Relaxed structures: NaSbO3/LaAlO3 on NdGaO3(001)

Each layer is strained to the substrate's lattice, and an alloy is one ordered cell. In a superlattice, the layers' middles were held while the interfaces relaxed.

A superlattice of the two layers (Al11La11Na13O72Sb13), relaxed in r2SCAN:
120
Lattice="5.47 0 0 0 5.47 0 0 0 45.4118" pbc="T T T"
O 4.04 1.303 0.28
O 4.183 4.057 0.276
O 0.238 0.013 1.852
La 5.466 2.712 1.891
O 2.481 2.75 1.886
La 2.7 5.458 1.888
O 4.112 1.392 3.581
O 4.074 4.119 3.581
Al 5.462 5.466 3.725
Al 2.739 2.735 3.774
O 1.388 1.353 3.899
O 1.347 4.08 3.901
O 5.235 0.003 5.595
La 0 2.73 5.614
O 2.969 2.737 5.61
La 2.737 5.466 5.612
O 1.367 1.368 7.3
O 1.368 4.103 7.3
Al 0 0 7.463
Al 2.735 2.735 7.463
O 4.102 1.367 7.626
O 4.103 4.102 7.626
O 0.236 0 9.329
La 2.733 0 9.329
La 0.002 2.735 9.329
O 2.499 2.735 9.329
O 4.102 1.367 11.031
O 4.103 4.102 11.031
Al 0 0 11.195
Al 2.735 2.735 11.195
O 1.367 1.368 11.358
O 1.368 4.103 11.358
La 2.737 0 13.06
O 5.234 0 13.06
O 2.971 2.735 13.06
La 5.468 2.735 13.06
O 1.363 4.101 14.745
O 1.363 1.372 14.753
Al 5.466 0 14.916
Al 2.739 2.737 14.916
O 4.097 1.366 15.072
O 4.097 4.108 15.066
La 0.011 2.74 16.734
O 2.512 2.748 16.769
O 0.227 5.459 16.769
La 2.736 5.469 16.827
O 4.136 1.405 18.457
O 4.123 4.082 18.479
Al 0.004 0.017 18.622
Al 2.729 2.732 18.619
O 1.338 1.396 18.759
O 1.346 4.088 18.778
Na 2.739 0.035 20.262
La 0.004 2.781 20.278
O 5.126 0.005 20.559
O 3.018 2.637 20.557
O 1.589 4.315 22.094
O 1.083 1.631 22.233
Sb 2.732 2.714 22.474
Sb 5.461 5.455 22.468
O 4.391 3.799 22.707
O 3.851 1.115 22.826
O 0.474 0.081 24.374
Na 5.443 2.53 24.39
O 2.27 2.895 24.377
Na 2.759 5.277 24.401
O 3.872 1.146 25.929
O 4.337 3.879 25.928
Sb 2.74 2.738 26.287
Sb 5.469 5.467 26.286
O 1.13 1.599 26.605
O 1.606 4.332 26.634
Na 2.694 0.201 28.205
O 3.226 2.607 28.187
Na 0.044 2.932 28.199
O 4.98 5.347 28.186
O 1.131 1.595 29.751
O 1.604 4.33 29.751
Sb 0 0 30.096
Sb 2.735 2.735 30.096
O 3.866 1.14 30.441
O 4.339 3.875 30.441
O 0.482 0.122 32.01
Na 5.429 2.538 32.01
O 2.253 2.857 32.01
Na 2.776 5.273 32.01
O 3.866 1.14 33.58
O 4.339 3.875 33.58
Sb 0 0 33.925
Sb 2.735 2.735 33.925
O 1.131 1.595 34.27
O 1.604 4.33 34.27
Na 2.694 0.197 35.839
O 3.217 2.613 35.839
Na 0.041 2.932 35.839
O 4.988 5.348 35.839
O 1.132 1.589 37.393
O 1.598 4.327 37.389
Sb 2.73 2.736 37.742
Sb 0.001 5.469 37.763
O 3.862 1.142 38.089
O 4.336 3.874 38.089
O 2.229 2.868 39.635
O 0.484 0.125 39.674
Na 5.419 2.532 39.667
Na 2.776 5.277 39.664
O 3.87 1.152 41.204
O 4.329 3.886 41.21
Sb 2.733 2.737 41.524
Sb 5.465 0.004 41.61
O 1.148 1.604 41.918
O 1.609 4.321 41.92
O 3.225 2.63 43.427
Na 2.714 0.143 43.485
Na 0.05 2.925 43.49
O 5.066 5.392 43.503
Al 5.461 0.021 45.288
O 1.251 1.477 45.264
Sb 2.738 2.754 45.282
O 1.467 4.241 45.256
